Relaxed structures: P-6m2 InSe(0001) on P-3m1 Ge2As2Te5(0001)

1 cell of InSe(0001) on 1 of Ge2As2Te5(0001), with [11-20] along [11-20]; the film is strained by +2.1% and +2.1% in the plane and −1.3% along its normal. The learned potential PET-MAD placed the film on the substrate, for up to three pairs of terminations. DFT then relaxed up to 6 Å on each side of the interface, with the rest of the substrate held and the rest of the film rigid, and the same atoms of each slab alone.

The interface (4 As, 4 Ge, 8 In, 8 Se and 10 Te atoms), relaxed in r2SCAN+rVV10:
34
Lattice="4.111 0 0 -2.0555 3.5602 0 0 0 80.64" pbc="T T F"
Te 2.057 1.187 8.308
As 0.001 0.002 9.873
Te 0.004 2.375 11.699
Ge 2.055 1.187 13.397
Te 0 0 15.17
Ge 0 2.373 16.944
Te 2.055 1.187 18.645
As 0 0 20.511
Te 0 2.373 22.045
Te 2.055 1.187 25.18
As 0 0 26.714
Te 0 2.373 28.581
Ge 2.055 1.187 30.282
Te 0 0 32.055
Ge 0 2.373 33.829
Te 2.069 1.181 35.542
As 4.1 0.008 37.387
Te 0.009 2.372 38.922
Se 0.008 0.019 42.1
In 0.008 2.393 43.321
In 0.01 2.393 46.113
Se 0.01 0.02 47.327
Se 0.01 2.398 50.422
In 2.065 1.211 51.645
In 2.067 1.214 54.44
Se 0.012 2.401 55.662
Se 0.008 0.016 58.758
In 0.008 2.39 59.979
In 0.01 2.393 62.773
Se 0.01 0.02 63.994
Se 0.01 2.398 67.09
In 2.065 1.211 68.313
In 2.071 1.219 71.113
Se 0.016 2.404 72.334

The strained slab of P-6m2 InSe(0001) alone (8 In and 8 Se atoms), relaxed in r2SCAN+rVV10:
16
Lattice="4.111 0 0 -2.0555 3.5602 0 0 0 44.8" pbc="T T F"
Se 0.02 0.025 7.275
In 0.019 2.399 8.498
In 0.015 2.392 11.298
Se 0.015 0.019 12.518
Se 0.014 2.397 15.613
In 2.07 1.211 16.836
In 2.072 1.214 19.631
Se 0.016 2.401 20.853
Se 0.012 0.016 23.949
In 0.013 2.39 25.17
In 0.015 2.393 27.964
Se 0.015 0.019 29.185
Se 0.014 2.397 32.281
In 2.07 1.211 33.504
In 2.076 1.219 36.304
Se 0.02 2.404 37.525
